Relaxed structures from a DFT study of a neutral As atom on Si's site in clean Si(001)-2×1, with its top two layers of Ge

They can include metastable forms and reference structures, such as a clean host or a free molecule. Learned potentials proposed many of the starting structures, and made any amorphous part.

A slab (AsGe32H32Si191, net moment 1 μB), relaxed in r2SCAN+rVV10 with the first 64 atoms held:
256
Lattice="15.3748 0 0 0 15.3748 0 0 0 32.5" pbc="T T F"
H 1.133 1.922 6
H 2.711 1.922 6
H 4.977 1.922 6
H 6.554 1.922 6
H 8.82 1.922 6
H 10.398 1.922 6
H 12.664 1.922 6
H 14.242 1.922 6
H 1.133 5.766 6
H 2.711 5.766 6
H 4.977 5.766 6
H 6.554 5.766 6
H 8.82 5.766 6
H 10.398 5.766 6
H 12.664 5.766 6
H 14.242 5.766 6
H 1.133 9.609 6
H 2.711 9.609 6
H 4.977 9.609 6
H 6.554 9.609 6
H 8.82 9.609 6
H 10.398 9.609 6
H 12.664 9.609 6
H 14.242 9.609 6
H 1.133 13.453 6
H 2.711 13.453 6
H 4.977 13.453 6
H 6.554 13.453 6
H 8.82 13.453 6
H 10.398 13.453 6
H 12.664 13.453 6
H 14.242 13.453 6
Si 0 1.922 6.968
Si 3.844 1.922 6.968
Si 7.687 1.922 6.968
Si 11.531 1.922 6.968
Si 0 5.766 6.968
Si 3.844 5.766 6.968
Si 7.687 5.766 6.968
Si 11.531 5.766 6.968
Si 0 9.609 6.968
Si 3.844 9.609 6.968
Si 7.687 9.609 6.968
Si 11.531 9.609 6.968
Si 0 13.453 6.968
Si 3.844 13.453 6.968
Si 7.687 13.453 6.968
Si 11.531 13.453 6.968
Si 0 0 8.327
Si 3.844 0 8.327
Si 7.687 0 8.327
Si 11.531 0 8.327
Si 0 3.844 8.327
Si 3.844 3.844 8.327
Si 7.687 3.844 8.327
Si 11.531 3.844 8.327
Si 0 7.687 8.327
Si 3.844 7.687 8.327
Si 7.687 7.687 8.327
Si 11.531 7.687 8.327
Si 0 11.531 8.327
Si 3.844 11.531 8.327
Si 7.687 11.531 8.327
Si 11.531 11.531 8.327
Si 1.922 0 9.682
Si 5.765 0 9.687
Si 9.609 0 9.682
Si 13.453 0 9.687
Si 1.922 3.843 9.682
Si 5.766 3.843 9.687
Si 9.609 3.843 9.682
Si 13.453 3.843 9.687
Si 1.922 7.688 9.682
Si 5.765 7.688 9.687
Si 9.609 7.688 9.682
Si 13.453 7.688 9.687
Si 1.922 11.531 9.682
Si 5.766 11.531 9.687
Si 9.609 11.531 9.682
Si 13.453 11.531 9.687
Si 1.923 1.921 11.039
Si 5.765 1.922 11.047
Si 9.609 1.921 11.038
Si 13.453 1.922 11.047
Si 1.922 5.765 11.038
Si 5.765 5.766 11.047
Si 9.609 5.765 11.038
Si 13.453 5.766 11.047
Si 1.922 9.61 11.038
Si 5.765 9.609 11.047
Si 9.609 9.61 11.038
Si 13.453 9.61 11.047
Si 1.922 13.453 11.038
Si 5.765 13.453 11.047
Si 9.609 13.453 11.038
Si 13.453 13.453 11.047
Si 0.006 1.921 12.401
Si 3.839 1.921 12.403
Si 7.692 1.92 12.401
Si 11.526 1.921 12.401
Si 0.006 5.765 12.4
Si 3.838 5.766 12.401
Si 7.692 5.765 12.4
Si 11.526 5.766 12.4
Si 0.006 9.609 12.401
Si 3.838 9.611 12.402
Si 7.692 9.609 12.401
Si 11.526 9.611 12.401
Si 0.006 13.453 12.401
Si 3.839 13.453 12.402
Si 7.692 13.453 12.401
Si 11.526 13.453 12.401
Si 0.011 0 13.762
Si 3.837 -0.001 13.762
Si 7.697 -0.001 13.761
Si 11.525 0 13.761
Si 0.007 3.843 13.759
Si 3.832 3.844 13.761
Si 7.691 3.843 13.759
Si 11.52 3.844 13.759
Si 0.012 7.687 13.76
Si 3.836 7.688 13.76
Si 7.697 7.687 13.759
Si 11.526 7.688 13.758
Si 0.008 11.531 13.759
Si 3.834 11.532 13.762
Si 7.692 11.531 13.76
Si 11.521 11.532 13.761
Si 1.924 0.001 15.139
Si 13.455 -0.001 15.103
Si 1.918 3.844 15.138
Si 5.762 3.842 15.102
Si 9.605 3.842 15.134
Si 13.451 3.842 15.1
Si 1.925 7.688 15.138
Si 5.767 7.688 15.101
Si 9.612 7.688 15.133
Si 13.456 7.688 15.1
Si 1.92 11.533 15.138
Si 5.764 11.533 15.106
Si 9.605 11.533 15.136
Si 13.453 11.533 15.1
Si 5.768 15.371 15.105
Si 9.612 15.372 15.136
Si 13.458 9.611 16.449
Si 1.92 1.923 16.505
Si 5.76 1.919 16.453
Si 9.606 1.92 16.501
Si 13.452 1.923 16.453
Si 1.921 5.766 16.505
Si 5.76 5.766 16.452
Si 9.607 5.765 16.497
Si 13.457 5.764 16.45
Si 1.923 9.611 16.503
Si 5.764 9.608 16.454
Si 9.61 9.61 16.5
Si 1.923 13.454 16.506
Si 5.769 13.452 16.463
Si 9.609 13.452 16.506
Si 13.455 13.452 16.456
Si 3.866 1.923 17.841
Si 7.658 1.909 17.834
Si 11.553 1.917 17.834
Si 15.347 1.922 17.84
Si 3.867 5.761 17.841
Si 7.66 5.767 17.831
Si 11.556 5.76 17.827
Si 15.348 5.77 17.841
Si 3.869 9.611 17.84
Si 7.664 9.61 17.835
Si 11.56 9.619 17.829
Si 15.351 9.613 17.838
Si 11.558 13.45 17.837
Si 3.869 13.454 17.843
Si 7.667 13.455 17.849
Si 15.35 13.458 17.842
Si 3.871 0.002 19.201
Si 7.641 0.001 19.215
Si 15.321 0.004 19.205
Si 3.892 3.842 19.206
Si 7.636 3.839 19.178
Si 11.59 3.843 19.194
Si 15.345 3.846 19.195
Si 3.87 7.686 19.194
Si 7.624 7.686 19.196
Si 11.576 7.688 19.172
Si 15.326 7.694 19.2
Si 3.895 11.532 19.202
Si 7.668 11.525 19.201
Si 11.587 11.53 19.202
Si 15.35 11.534 19.197
Si 11.555 15.37 19.193
Si 9.606 3.777 20.432
Si 9.61 7.721 20.434
Si 1.908 0.004 20.482
Si 9.606 0.007 20.489
Si 1.928 3.843 20.481
Si 1.912 7.689 20.48
Si 1.934 11.533 20.48
Si 9.631 11.517 20.484
Si 5.745 0.008 20.645
Si 13.427 0.005 20.634
Si 5.78 3.836 20.644
Si 13.471 3.839 20.639
Si 5.743 7.688 20.643
Si 13.433 7.697 20.631
Si 5.787 11.534 20.634
Si 13.475 11.539 20.64
Si 1.915 1.924 21.82
As 9.569 5.745 21.764
Si 1.912 5.766 21.812
Si 1.924 9.61 21.813
Si 9.617 9.596 21.842
Si 9.61 13.447 21.812
Si 1.919 13.455 21.813
Si 9.585 1.916 21.851
Si 5.781 1.921 22.039
Si 13.428 1.92 22.024
Si 5.774 5.763 22.016
Si 13.429 5.773 21.999
Si 5.76 9.615 22.015
Si 13.451 9.616 22.019
Si 5.765 13.454 22.014
Si 13.443 13.462 22.018
Ge 0.04 1.783 23.354
Ge 7.758 1.848 23.382
Ge 3.787 2.069 23.357
Ge 11.461 2.119 23.378
Ge 3.784 5.633 23.352
Ge 11.457 5.64 23.379
Ge 7.727 5.808 23.422
Ge 0.036 5.896 23.35
Ge 0.058 9.473 23.355
Ge 7.734 9.487 23.359
Ge 3.786 9.753 23.362
Ge 11.495 9.785 23.399
Ge 3.785 13.328 23.354
Ge 11.462 13.37 23.36
Ge 0.051 13.59 23.353
Ge 7.742 13.598 23.353
Ge 2.867 0.012 24.192
Ge 10.528 0.052 24.193
Ge 0.954 3.839 24.193
Ge 2.87 7.692 24.191
Ge 10.507 7.74 24.169
Ge 0.97 11.534 24.192
Ge 8.658 11.545 24.194
Ge 8.483 3.824 24.603
Ge 0.502 0 25.043
Ge 8.17 0.017 25.03
Ge 3.323 3.852 25.046
Ge 0.503 7.682 25.039
Ge 8.169 7.677 25.011
Ge 3.334 11.543 25.046
Ge 11.003 3.883 25.086
Ge 11.018 11.586 25.053

A slab (AsGe32H32Si191, net moment 1 μB), relaxed in r2SCAN+rVV10 with the first 64 atoms held:
256
Lattice="15.3748 0 0 0 15.3748 0 0 0 32.5" pbc="T T F"
H 1.133 1.922 6
H 2.711 1.922 6
H 4.977 1.922 6
H 6.554 1.922 6
H 8.82 1.922 6
H 10.398 1.922 6
H 12.664 1.922 6
H 14.242 1.922 6
H 1.133 5.766 6
H 2.711 5.766 6
H 4.977 5.766 6
H 6.554 5.766 6
H 8.82 5.766 6
H 10.398 5.766 6
H 12.664 5.766 6
H 14.242 5.766 6
H 1.133 9.609 6
H 2.711 9.609 6
H 4.977 9.609 6
H 6.554 9.609 6
H 8.82 9.609 6
H 10.398 9.609 6
H 12.664 9.609 6
H 14.242 9.609 6
H 1.133 13.453 6
H 2.711 13.453 6
H 4.977 13.453 6
H 6.554 13.453 6
H 8.82 13.453 6
H 10.398 13.453 6
H 12.664 13.453 6
H 14.242 13.453 6
Si 0 1.922 6.968
Si 3.844 1.922 6.968
Si 7.687 1.922 6.968
Si 11.531 1.922 6.968
Si 0 5.766 6.968
Si 3.844 5.766 6.968
Si 7.687 5.766 6.968
Si 11.531 5.766 6.968
Si 0 9.609 6.968
Si 3.844 9.609 6.968
Si 7.687 9.609 6.968
Si 11.531 9.609 6.968
Si 0 13.453 6.968
Si 3.844 13.453 6.968
Si 7.687 13.453 6.968
Si 11.531 13.453 6.968
Si 0 0 8.327
Si 3.844 0 8.327
Si 7.687 0 8.327
Si 11.531 0 8.327
Si 0 3.844 8.327
Si 3.844 3.844 8.327
Si 7.687 3.844 8.327
Si 11.531 3.844 8.327
Si 0 7.687 8.327
Si 3.844 7.687 8.327
Si 7.687 7.687 8.327
Si 11.531 7.687 8.327
Si 0 11.531 8.327
Si 3.844 11.531 8.327
Si 7.687 11.531 8.327
Si 11.531 11.531 8.327
Si 1.922 0 9.682
Si 5.766 0 9.687
Si 9.609 0 9.682
Si 13.453 0 9.688
Si 1.922 3.843 9.682
Si 5.765 3.843 9.686
Si 9.609 3.843 9.682
Si 13.453 3.844 9.687
Si 1.922 7.687 9.682
Si 5.766 7.687 9.686
Si 9.609 7.687 9.682
Si 13.453 7.687 9.687
Si 1.922 11.531 9.682
Si 5.765 11.531 9.686
Si 9.609 11.531 9.682
Si 13.453 11.531 9.687
Si 1.921 1.922 11.038
Si 5.766 1.922 11.047
Si 9.61 1.922 11.038
Si 13.453 1.923 11.048
Si 1.921 5.765 11.038
Si 5.766 5.765 11.046
Si 9.61 5.765 11.038
Si 13.453 5.766 11.047
Si 1.921 9.609 11.038
Si 5.766 9.609 11.046
Si 9.61 9.609 11.038
Si 13.453 9.609 11.047
Si 1.921 13.453 11.038
Si 5.766 13.453 11.047
Si 9.61 13.453 11.038
Si 13.453 13.452 11.048
Si 0.005 1.922 12.402
Si 3.838 1.921 12.401
Si 7.693 1.921 12.401
Si 11.526 1.922 12.403
Si 0.005 5.765 12.402
Si 3.838 5.765 12.4
Si 7.693 5.764 12.4
Si 11.526 5.766 12.402
Si 0.005 9.61 12.402
Si 3.838 9.61 12.4
Si 7.693 9.61 12.4
Si 11.526 9.61 12.402
Si 0.006 13.452 12.402
Si 3.838 13.454 12.401
Si 7.693 13.453 12.401
Si 11.525 13.453 12.403
Si 0.006 0 13.76
Si 3.833 0 13.761
Si 7.695 0 13.76
Si 11.522 0 13.761
Si 0.009 3.844 13.763
Si 3.836 3.843 13.759
Si 7.699 3.843 13.76
Si 11.525 3.845 13.761
Si 0.005 7.687 13.76
Si 3.832 7.688 13.758
Si 7.695 7.687 13.757
Si 11.522 7.688 13.761
Si 0.009 11.53 13.763
Si 3.836 11.532 13.759
Si 7.699 11.531 13.76
Si 11.525 11.531 13.762
Si 1.918 0 15.136
Si 5.764 0 15.101
Si 9.607 0 15.136
Si 13.452 0 15.103
Si 1.925 3.842 15.138
Si 5.767 3.838 15.099
Si 9.611 3.842 15.138
Si 13.454 3.843 15.105
Si 1.918 7.687 15.136
Si 5.763 7.687 15.096
Si 9.606 7.687 15.135
Si 13.451 7.687 15.105
Si 1.925 11.533 15.138
Si 5.767 11.537 15.099
Si 9.611 11.532 15.138
Si 13.454 11.533 15.105
Si 5.765 5.764 16.444
Si 5.765 9.611 16.444
Si 1.92 1.92 16.504
Si 5.766 1.92 16.456
Si 9.613 1.92 16.504
Si 13.454 1.92 16.457
Si 1.915 5.767 16.503
Si 9.614 5.768 16.504
Si 13.451 5.765 16.455
Si 1.915 9.608 16.503
Si 9.614 9.607 16.503
Si 13.452 9.61 16.456
Si 1.92 13.455 16.505
Si 5.767 13.455 16.456
Si 9.613 13.454 16.504
Si 13.455 13.454 16.457
Si 3.868 1.914 17.836
Si 7.665 1.919 17.836
Si 11.559 1.917 17.84
Si 15.35 1.922 17.842
Si 3.873 5.749 17.83
Si 7.656 5.744 17.831
Si 11.557 5.766 17.843
Si 15.346 5.759 17.842
Si 3.872 9.627 17.83
Si 7.656 9.631 17.831
Si 11.557 9.608 17.842
Si 15.346 9.616 17.842
Si 3.869 13.461 17.836
Si 7.665 13.455 17.836
Si 11.559 13.458 17.84
Si 15.35 13.452 17.842
Si 3.892 0 19.208
Si 7.669 0 19.196
Si 11.584 0 19.21
Si 15.351 0 19.198
Si 3.862 3.835 19.194
Si 7.648 3.834 19.207
Si 11.561 3.84 19.193
Si 15.324 3.841 19.208
Si 3.832 7.687 19.163
Si 7.708 7.687 19.151
Si 11.576 7.687 19.204
Si 15.338 7.688 19.186
Si 3.862 11.541 19.194
Si 7.648 11.54 19.207
Si 11.562 11.534 19.192
Si 15.325 11.534 19.208
Si 1.931 0.001 20.489
Si 9.623 0 20.489
Si 1.911 3.84 20.488
Si 9.609 3.837 20.485
Si 1.907 7.689 20.498
Si 9.619 7.687 20.503
Si 1.912 11.537 20.489
Si 9.61 11.536 20.485
Si 5.791 0 20.629
Si 13.478 0 20.641
Si 5.744 3.831 20.619
Si 13.431 3.842 20.639
As 5.779 7.688 20.628
Si 13.47 7.687 20.642
Si 5.744 11.543 20.619
Si 13.431 11.532 20.639
Si 1.926 1.921 21.821
Si 9.617 1.921 21.821
Si 1.909 5.762 21.815
Si 9.607 5.757 21.816
Si 1.91 9.615 21.814
Si 9.608 9.618 21.814
Si 1.927 13.456 21.824
Si 9.618 13.454 21.821
Si 5.771 1.918 22.02
Si 13.457 1.922 22.021
Si 13.448 5.763 22.018
Si 13.448 9.611 22.018
Si 5.771 13.457 22.02
Si 13.458 13.452 22.021
Si 5.754 5.711 22.055
Si 5.755 9.664 22.056
Ge 7.751 13.319 23.348
Ge 3.794 1.78 23.354
Ge 11.481 1.784 23.361
Ge 0.063 2.056 23.357
Ge 7.75 2.056 23.351
Ge 0.052 5.627 23.355
Ge 7.755 5.636 23.352
Ge 3.76 5.914 23.351
Ge 11.466 5.899 23.352
Ge 3.762 9.463 23.351
Ge 11.466 9.478 23.352
Ge 0.053 9.743 23.355
Ge 7.755 9.74 23.352
Ge 0.062 13.313 23.359
Ge 3.795 13.598 23.354
Ge 11.48 13.591 23.359
Ge 8.663 0 24.193
Ge 2.884 3.837 24.188
Ge 10.558 3.839 24.193
Ge 0.953 7.684 24.202
Ge 8.645 7.687 24.22
Ge 2.886 11.541 24.19
Ge 10.559 11.538 24.196
Ge 0.973 15.372 24.193
Ge 3.333 0.002 25.045
Ge 11.02 0 25.045
Ge 0.527 3.844 25.039
Ge 8.192 3.839 25.039
Ge 11.01 7.689 25.039
Ge 0.528 11.524 25.041
Ge 8.191 11.536 25.038
Ge 3.319 7.689 25.052

A slab (AsGe32H32Si191, net moment 1 μB), relaxed in r2SCAN+rVV10 with the first 64 atoms held:
256
Lattice="15.3748 0 0 0 15.3748 0 0 0 32.5" pbc="T T F"
H 1.133 1.922 6
H 2.711 1.922 6
H 4.977 1.922 6
H 6.554 1.922 6
H 8.82 1.922 6
H 10.398 1.922 6
H 12.664 1.922 6
H 14.242 1.922 6
H 1.133 5.766 6
H 2.711 5.766 6
H 4.977 5.766 6
H 6.554 5.766 6
H 8.82 5.766 6
H 10.398 5.766 6
H 12.664 5.766 6
H 14.242 5.766 6
H 1.133 9.609 6
H 2.711 9.609 6
H 4.977 9.609 6
H 6.554 9.609 6
H 8.82 9.609 6
H 10.398 9.609 6
H 12.664 9.609 6
H 14.242 9.609 6
H 1.133 13.453 6
H 2.711 13.453 6
H 4.977 13.453 6
H 6.554 13.453 6
H 8.82 13.453 6
H 10.398 13.453 6
H 12.664 13.453 6
H 14.242 13.453 6
Si 0 1.922 6.968
Si 3.844 1.922 6.968
Si 7.687 1.922 6.968
Si 11.531 1.922 6.968
Si 0 5.766 6.968
Si 3.844 5.766 6.968
Si 7.687 5.766 6.968
Si 11.531 5.766 6.968
Si 0 9.609 6.968
Si 3.844 9.609 6.968
Si 7.687 9.609 6.968
Si 11.531 9.609 6.968
Si 0 13.453 6.968
Si 3.844 13.453 6.968
Si 7.687 13.453 6.968
Si 11.531 13.453 6.968
Si 0 0 8.327
Si 3.844 0 8.327
Si 7.687 0 8.327
Si 11.531 0 8.327
Si 0 3.844 8.327
Si 3.844 3.844 8.327
Si 7.687 3.844 8.327
Si 11.531 3.844 8.327
Si 0 7.687 8.327
Si 3.844 7.687 8.327
Si 7.687 7.687 8.327
Si 11.531 7.687 8.327
Si 0 11.531 8.327
Si 3.844 11.531 8.327
Si 7.687 11.531 8.327
Si 11.531 11.531 8.327
Si 1.922 0 9.682
Si 5.765 0 9.687
Si 9.609 0 9.682
Si 13.453 0 9.688
Si 1.922 3.843 9.682
Si 5.766 3.843 9.686
Si 9.609 3.843 9.682
Si 13.453 3.844 9.687
Si 1.922 7.687 9.682
Si 5.765 7.687 9.686
Si 9.609 7.687 9.682
Si 13.453 7.687 9.687
Si 1.922 11.531 9.682
Si 5.766 11.531 9.686
Si 9.609 11.531 9.682
Si 13.453 11.531 9.687
Si 1.921 1.922 11.038
Si 5.766 1.922 11.047
Si 9.61 1.922 11.038
Si 13.453 1.923 11.048
Si 1.921 5.765 11.038
Si 5.766 5.765 11.046
Si 9.61 5.765 11.038
Si 13.453 5.765 11.047
Si 1.921 9.609 11.038
Si 5.766 9.609 11.046
Si 9.61 9.609 11.038
Si 13.453 9.609 11.047
Si 1.921 13.453 11.038
Si 5.766 13.453 11.047
Si 9.61 13.453 11.038
Si 13.453 13.452 11.048
Si 0.006 1.922 12.402
Si 3.838 1.921 12.401
Si 7.693 1.921 12.401
Si 11.525 1.923 12.402
Si 0.005 5.765 12.402
Si 3.838 5.765 12.4
Si 7.693 5.764 12.4
Si 11.526 5.765 12.402
Si 0.005 9.609 12.402
Si 3.838 9.611 12.4
Si 7.693 9.61 12.4
Si 11.526 9.61 12.402
Si 0.006 13.453 12.403
Si 3.838 13.454 12.401
Si 7.693 13.454 12.401
Si 11.526 13.452 12.402
Si 0.009 0 13.761
Si 3.836 0 13.76
Si 7.698 0 13.761
Si 11.525 0 13.76
Si 0.006 3.844 13.762
Si 3.832 3.843 13.76
Si 7.695 3.843 13.759
Si 11.522 3.845 13.763
Si 0.009 7.687 13.761
Si 3.836 7.688 13.757
Si 7.7 7.687 13.758
Si 11.526 7.688 13.76
Si 0.006 11.53 13.761
Si 3.832 11.532 13.76
Si 7.695 11.531 13.759
Si 11.522 11.53 13.763
Si 1.924 0 15.136
Si 5.767 0 15.101
Si 9.613 0 15.136
Si 13.454 0 15.103
Si 1.92 3.842 15.138
Si 5.764 3.838 15.099
Si 9.606 3.842 15.138
Si 13.451 3.842 15.105
Si 1.925 7.687 15.135
Si 5.768 7.687 15.096
Si 9.613 7.687 15.136
Si 13.455 7.688 15.105
Si 1.92 11.533 15.138
Si 5.764 11.537 15.099
Si 9.606 11.533 15.138
Si 13.452 11.532 15.105
Si 5.766 5.764 16.444
Si 5.767 9.611 16.444
Si 1.918 1.92 16.504
Si 5.765 1.92 16.456
Si 9.611 1.92 16.505
Si 13.451 1.92 16.457
Si 1.917 5.768 16.503
Si 9.616 5.767 16.503
Si 13.454 5.765 16.455
Si 1.917 9.607 16.504
Si 9.616 9.607 16.503
Si 13.454 9.61 16.455
Si 1.918 13.454 16.504
Si 5.765 13.455 16.455
Si 9.611 13.454 16.504
Si 13.451 13.454 16.457
Si 3.866 1.92 17.836
Si 7.662 1.914 17.836
Si 11.556 1.922 17.842
Si 15.347 1.916 17.841
Si 3.875 5.744 17.83
Si 7.658 5.748 17.83
Si 11.559 5.759 17.842
Si 15.349 5.766 17.842
Si 3.875 9.631 17.831
Si 7.658 9.626 17.83
Si 11.56 9.616 17.842
Si 15.349 9.608 17.843
Si 3.866 13.456 17.835
Si 7.663 13.46 17.836
Si 11.556 13.453 17.841
Si 15.347 13.458 17.84
Si 3.862 0 19.195
Si 7.639 -0.001 19.208
Si 11.555 0 19.198
Si 15.322 0 19.21
Si 3.883 3.835 19.207
Si 7.669 3.834 19.194
Si 11.581 3.84 19.208
Si 15.344 3.841 19.192
Si 3.823 7.687 19.151
Si 7.699 7.687 19.163
Si 11.567 7.687 19.186
Si 15.329 7.687 19.204
Si 3.883 11.541 19.206
Si 7.669 11.541 19.194
Si 11.581 11.534 19.208
Si 15.345 11.534 19.192
Si 1.909 0 20.489
Si 9.6 -0.001 20.49
Si 1.921 3.839 20.484
Si 9.619 3.839 20.488
Si 1.911 7.687 20.503
Si 9.624 7.687 20.498
Si 1.921 11.538 20.484
Si 9.62 11.536 20.488
Si 5.74 0 20.63
Si 13.428 0 20.641
Si 5.786 3.832 20.619
Si 13.474 3.842 20.639
As 5.751 7.687 20.628
Si 13.436 7.687 20.642
Si 5.786 11.543 20.619
Si 13.475 11.532 20.639
Si 1.913 1.922 21.821
Si 9.603 1.92 21.823
Si 1.923 5.757 21.815
Si 9.621 5.76 21.815
Si 1.923 9.619 21.814
Si 9.621 9.614 21.815
Si 1.915 13.454 21.82
Si 9.604 13.454 21.822
Si 5.76 1.918 22.02
Si 13.448 1.922 22.021
Si 13.457 5.763 22.018
Si 13.457 9.612 22.018
Si 5.76 13.457 22.02
Si 13.449 13.452 22.021
Si 5.776 5.71 22.056
Si 5.776 9.664 22.055
Ge 3.779 2.055 23.349
Ge 0.051 1.783 23.358
Ge 7.736 1.777 23.354
Ge 11.468 2.06 23.357
Ge 3.776 5.633 23.354
Ge 11.479 5.63 23.356
Ge 0.064 5.896 23.353
Ge 7.77 5.911 23.352
Ge 0.065 9.477 23.351
Ge 7.77 9.46 23.351
Ge 3.775 9.738 23.352
Ge 11.478 9.746 23.355
Ge 3.781 13.318 23.352
Ge 11.469 13.316 23.358
Ge 0.051 13.59 23.36
Ge 7.736 13.595 23.354
Ge 2.868 -0.001 24.194
Ge 10.557 0.001 24.19
Ge 0.97 3.837 24.198
Ge 8.645 3.833 24.191
Ge 2.884 7.686 24.217
Ge 10.577 7.688 24.201
Ge 0.972 11.535 24.196
Ge 8.645 11.538 24.189
Ge 0.511 -0.001 25.044
Ge 8.197 -0.001 25.045
Ge 3.339 3.837 25.041
Ge 11.003 3.848 25.04
Ge 0.52 7.686 25.038
Ge 3.34 11.534 25.039
Ge 11.003 11.528 25.04
Ge 8.212 7.686 25.052
